Relaxed structures: Pm-3m PrB6(111) on P-3m1 La2O3(0001)

4 cells of PrB6(111) on 9 of La2O3(0001), with [01-1] along [11-20]; the film is strained by +0.7% and +0.7% in the plane and −0.5% along its normal. The learned potential PET-MAD placed the film on the substrate, for up to three pairs of terminations. DFT then relaxed up to 6 Å on each side of the interface, with the rest of the substrate held and the rest of the film rigid, and the same atoms of each slab alone.

The interface (120 B, 54 La, 81 O and 20 Pr atoms), relaxed in r2SCAN+rVV10:
275
Lattice="11.7723 0 0 -5.8861 10.1951 0 0 0 43.2" pbc="T T F"
O -0.001 2.262 7.183
O 3.923 2.262 7.183
O 7.847 2.262 7.183
O -1.963 5.66 7.183
O 1.961 5.66 7.183
O 5.885 5.66 7.183
O -3.925 9.059 7.183
O -0.001 9.059 7.183
O 3.923 9.059 7.183
La 1.959 1.127 7.811
La 5.883 1.127 7.811
La 9.807 1.127 7.811
La -0.003 4.525 7.811
La 3.921 4.525 7.811
La 7.845 4.525 7.811
La -1.965 7.924 7.811
La 1.959 7.924 7.811
La 5.883 7.924 7.811
O 0.003 0.007 9.346
O 3.927 0.007 9.346
O 7.851 0.007 9.346
O -1.959 3.405 9.346
O 1.965 3.405 9.346
O 5.889 3.405 9.346
O -3.921 6.803 9.346
O 0.003 6.803 9.346
O 3.927 6.803 9.346
La -0.003 2.263 10.841
La 3.921 2.263 10.841
La 7.846 2.263 10.841
La -1.965 5.662 10.841
La 1.959 5.662 10.841
La 5.883 5.662 10.841
La -3.927 9.06 10.841
La -0.003 9.06 10.841
La 3.921 9.06 10.841
O 1.964 1.134 11.514
O 5.888 1.134 11.514
O 9.812 1.134 11.514
O 0.002 4.532 11.514
O 3.926 4.532 11.514
O 7.85 4.532 11.514
O -1.96 7.931 11.514
O 1.964 7.931 11.514
O 5.888 7.931 11.514
O 0 2.266 13.28
O 3.924 2.266 13.28
O 7.848 2.266 13.28
O -1.962 5.664 13.28
O 1.962 5.664 13.28
O 5.886 5.664 13.28
O -3.924 9.062 13.28
O 0 9.062 13.28
O 3.924 9.062 13.28
La 1.962 1.133 13.938
La 5.886 1.133 13.938
La 9.81 1.133 13.938
La 0 4.531 13.938
La 3.924 4.531 13.938
La 7.848 4.531 13.938
La -1.962 7.929 13.938
La 1.962 7.929 13.938
La 5.886 7.929 13.938
O 0 0 15.428
O 3.924 0 15.428
O 7.848 0 15.428
O -1.962 3.398 15.428
O 1.962 3.398 15.428
O 5.886 3.398 15.428
O -3.924 6.797 15.428
O 0 6.797 15.428
O 3.924 6.797 15.428
La 0 2.266 16.919
La 3.924 2.266 16.919
La 7.848 2.266 16.919
La -1.962 5.664 16.919
La 1.962 5.664 16.919
La 5.886 5.664 16.919
La -3.924 9.062 16.919
La 0 9.062 16.919
La 3.924 9.062 16.919
O 1.962 1.133 17.577
O 5.886 1.133 17.577
O 9.81 1.133 17.577
O 0 4.531 17.577
O 3.924 4.531 17.577
O 7.848 4.531 17.577
O -1.962 7.929 17.577
O 1.962 7.929 17.577
O 5.886 7.929 17.577
O -1.962 5.663 19.272
O -0.047 2.289 19.368
O 3.923 2.265 19.368
O 7.894 2.29 19.371
O 1.919 5.693 19.369
O 5.931 5.693 19.372
O -3.927 9.011 19.375
O 0.002 9.011 19.375
O 3.924 9.062 19.62
La 1.939 1.121 19.983
La 5.908 1.121 19.982
La -0.041 4.555 20.034
La 3.924 4.556 19.983
La 7.892 4.557 20.035
La -1.962 7.877 20.037
La 9.811 1.181 20.098
La 1.921 7.904 20.1
La 5.927 7.905 20.1
O 0.281 0.179 21.483
O 7.561 0.176 21.483
O 3.92 6.461 21.483
O 3.919 0.022 21.559
O 1.975 3.395 21.551
O 5.864 3.395 21.554
O -1.957 3.7 21.619
O -3.643 6.632 21.613
O -0.269 6.634 21.616
La 3.923 2.268 22.797
O 5.893 7.929 22.847
La 3.929 9.059 22.816
O 9.809 1.126 22.892
O 1.962 7.934 22.859
La 0.034 2.229 23.036
La 7.809 2.222 23.038
La 5.828 5.644 23.037
La 2.013 5.651 23.035
La -3.935 9.127 23.04
La 0.016 9.124 23.039
La -1.961 5.662 23.11
O 2.108 1.229 23.796
O 5.735 1.223 23.797
O 3.918 4.359 23.796
O 0.243 4.393 23.906
O 7.599 4.387 23.901
O -1.961 8.221 23.901
B 1.852 1.073 25.276
B 5.995 1.072 25.277
B 3.925 4.661 25.276
B 0.142 1.017 25.747
B 7.704 1.016 25.745
B 3.114 6.169 25.744
B 4.725 6.172 25.74
B -4.939 9.818 25.742
B 1.015 9.815 25.743
B -1.97 4.746 26.037
B -2.767 6.13 26.029
B -1.17 6.135 26.037
Pr 0.824 4.058 26.215
Pr 7.036 4.054 26.213
Pr -1.954 8.875 26.215
B 3.032 1.752 26.376
B 4.817 1.752 26.378
B 3.927 3.3 26.377
Pr 3.903 9.08 26.429
B 8.917 1.73 26.603
B 10.696 1.734 26.595
B 9.811 3.229 26.609
B 0.148 6.886 26.609
B 1.886 6.865 26.595
B 5.949 6.868 26.596
B 7.688 6.891 26.599
B 1.002 8.408 26.602
B 6.842 8.409 26.597
B 3.923 1.24 27.859
B 3.036 2.783 27.86
B 4.816 2.78 27.86
B 6.834 6.362 28.049
B 9.808 1.24 28.074
B -1.075 2.742 28.058
B 8.928 2.75 28.056
B 1.011 6.361 28.058
B -4.051 7.892 28.05
B 0.124 7.892 28.056
B 1.873 7.88 28.073
B 5.974 7.883 28.069
Pr 6.919 0.538 28.503
Pr 0.927 0.557 28.498
Pr 3.908 5.721 28.496
Pr -1.928 5.648 28.699
B 1.888 3.446 28.944
B 5.967 3.442 28.945
B -1.962 10.107 28.944
B 0.114 3.446 28.993
B 7.74 3.456 28.99
B 0.994 4.979 28.992
B 6.858 4.981 28.991
B -2.843 8.561 28.991
B -1.081 8.568 28.99
B 3.043 8.551 29.033
B 4.811 8.556 29.035
B 3.924 10.086 29.033
B 1.017 2.932 30.41
B 6.853 2.935 30.41
B 0.124 4.458 30.431
B 1.891 4.462 30.409
B 5.965 4.454 30.406
B 7.734 4.471 30.427
B -1.956 8.063 30.428
B -2.839 9.596 30.406
B -1.079 9.602 30.409
B 3.933 8.046 30.46
B 3.052 9.564 30.463
B 4.807 9.575 30.459
Pr 3.932 2.264 30.876
Pr 9.818 2.264 30.876
Pr 0.989 7.362 30.876
Pr 6.875 7.362 30.876
B 0.105 0.067 31.384
B 1.862 0.051 31.384
B 5.991 0.067 31.384
B 7.748 0.051 31.384
B 0.999 1.579 31.385
B 6.885 1.579 31.385
B -1.081 5.149 31.384
B 4.805 5.149 31.384
B -2.838 5.164 31.384
B 3.048 5.164 31.384
B -1.945 6.676 31.385
B 3.942 6.676 31.385
B 0.107 1.077 32.825
B 1.871 1.07 32.827
B 5.993 1.077 32.825
B 7.757 1.07 32.827
B -1.962 4.644 32.826
B 3.925 4.644 32.826
B -2.837 6.175 32.825
B -1.072 6.168 32.827
B 3.05 6.175 32.825
B 4.814 6.168 32.827
B -4.905 9.742 32.826
B 0.982 9.742 32.826
Pr 0.995 3.962 33.235
Pr 6.881 3.962 33.235
Pr -1.948 9.059 33.235
Pr 3.938 9.059 33.235
B 3.062 1.76 33.797
B 4.801 1.766 33.793
B 8.948 1.76 33.797
B 10.688 1.766 33.793
B 3.928 3.268 33.795
B 9.814 3.268 33.795
B 0.119 6.858 33.797
B 1.858 6.864 33.793
B 6.005 6.858 33.797
B 7.744 6.864 33.793
B 0.984 8.366 33.795
B 6.871 8.366 33.795
B 3.933 1.269 35.276
B 9.819 1.269 35.276
B -1.091 2.766 35.275
B 3.07 2.761 35.28
B 4.795 2.766 35.275
B 8.956 2.761 35.28
B 0.99 6.367 35.276
B 6.876 6.367 35.276
B -4.034 7.863 35.275
B 0.127 7.859 35.28
B 1.852 7.863 35.275
B 6.013 7.859 35.28
Pr 0.987 0.556 35.592
Pr 6.873 0.556 35.592
Pr -1.957 5.654 35.592
Pr 3.93 5.654 35.592
B 0.183 3.498 35.994
B 1.796 3.499 35.997
B 6.069 3.498 35.994
B 7.682 3.499 35.997
B 0.992 4.898 35.999
B 6.878 4.898 35.999
B -2.76 8.596 35.994
B -1.147 8.597 35.997
B 3.126 8.596 35.994
B 4.739 8.597 35.997
B -1.951 9.996 35.999
B 3.935 9.996 35.999

The strained slab of Pm-3m PrB6(111) alone (120 B and 20 Pr atoms), relaxed in r2SCAN+rVV10:
140
Lattice="11.7723 0 0 -5.8861 10.1951 0 0 0 24" pbc="T T F"
B 0.144 1.064 6.913
B 1.765 1.066 6.917
B 6.03 1.064 6.913
B 7.651 1.066 6.917
B -1.987 4.758 6.917
B 3.899 4.758 6.917
B -2.799 6.161 6.913
B -1.178 6.163 6.917
B 3.087 6.161 6.913
B 4.708 6.163 6.917
B -4.931 9.855 6.917
B 0.956 9.855 6.917
Pr 0.963 3.99 7.401
Pr 6.85 3.99 7.401
Pr -1.98 9.087 7.401
Pr 3.906 9.087 7.401
B 3.025 1.79 7.68
B 4.77 1.792 7.673
B 8.912 1.79 7.68
B 10.656 1.792 7.673
B 3.901 3.305 7.68
B 9.788 3.305 7.68
B 0.082 6.888 7.68
B 1.827 6.889 7.673
B 5.968 6.888 7.68
B 7.713 6.889 7.673
B 0.959 8.402 7.68
B 6.845 8.402 7.68
B 3.901 1.276 9.134
B 9.787 1.276 9.134
B -1.102 2.8 9.134
B 3.022 2.804 9.135
B 4.785 2.8 9.134
B 8.908 2.804 9.135
B 0.958 6.373 9.134
B 6.844 6.373 9.134
B -4.045 7.898 9.134
B 0.079 7.901 9.135
B 1.842 7.898 9.134
B 5.965 7.901 9.135
Pr 0.964 0.592 9.69
Pr 6.85 0.592 9.69
Pr -1.979 5.69 9.69
Pr 3.907 5.69 9.69
B 0.077 3.475 10.104
B 1.848 3.482 10.103
B 5.963 3.475 10.104
B 7.734 3.482 10.103
B 0.962 5.016 10.104
B 6.848 5.016 10.104
B -2.866 8.572 10.104
B -1.095 8.58 10.103
B 3.02 8.572 10.104
B 4.791 8.58 10.103
B -1.981 10.113 10.104
B 3.905 10.113 10.104
B 0.968 2.97 11.537
B 6.854 2.97 11.537
B 0.082 4.494 11.537
B 1.845 4.505 11.536
B 5.969 4.494 11.537
B 7.732 4.505 11.536
B -1.975 8.067 11.537
B 3.911 8.067 11.537
B -2.861 9.592 11.537
B -1.098 9.602 11.536
B 3.025 9.592 11.537
B 4.788 9.602 11.536
Pr 3.91 2.289 11.984
Pr 9.797 2.289 11.984
Pr 0.967 7.387 11.984
Pr 6.854 7.387 11.984
B 0.084 0.092 12.492
B 1.84 0.076 12.492
B 5.97 0.092 12.492
B 7.726 0.076 12.492
B 0.977 1.603 12.493
B 6.863 1.603 12.493
B -2.859 5.189 12.492
B -1.103 5.174 12.492
B 3.027 5.189 12.492
B 4.783 5.174 12.492
B -1.966 6.701 12.493
B 3.92 6.701 12.493
B 0.085 1.102 13.933
B 1.85 1.095 13.935
B 5.971 1.102 13.933
B 7.736 1.095 13.935
B -1.983 4.669 13.934
B 3.903 4.669 13.934
B -2.858 6.2 13.933
B -1.093 6.193 13.935
B 3.028 6.2 13.933
B 4.793 6.193 13.935
B -4.926 9.767 13.934
B 0.96 9.767 13.934
Pr 0.973 3.987 14.343
Pr 6.86 3.987 14.343
Pr -1.97 9.084 14.343
Pr 3.917 9.084 14.343
B 3.041 1.785 14.905
B 4.78 1.791 14.901
B 8.927 1.785 14.905
B 10.666 1.791 14.901
B 3.906 3.293 14.903
B 9.792 3.293 14.903
B 0.098 6.883 14.905
B 1.837 6.889 14.901
B 5.984 6.883 14.905
B 7.723 6.889 14.901
B 0.963 8.391 14.903
B 6.849 8.391 14.903
B 3.911 1.294 16.384
B 9.797 1.294 16.384
B -1.113 2.791 16.383
B 3.049 2.787 16.388
B 4.774 2.791 16.383
B 8.935 2.787 16.388
B 0.968 6.391 16.384
B 6.854 6.391 16.384
B -4.056 7.888 16.383
B 0.106 7.884 16.388
B 1.831 7.888 16.383
B 5.992 7.884 16.388
Pr 0.965 0.582 16.7
Pr 6.851 0.582 16.7
Pr -1.978 5.679 16.7
Pr 3.908 5.679 16.7
B 0.161 3.523 17.102
B 1.775 3.525 17.105
B 6.048 3.523 17.102
B 7.661 3.525 17.105
B 0.971 4.923 17.108
B 6.857 4.923 17.108
B -2.782 8.621 17.102
B -1.168 8.622 17.105
B 3.104 8.621 17.102
B 4.718 8.622 17.105
B -1.972 10.021 17.108
B 3.914 10.021 17.108
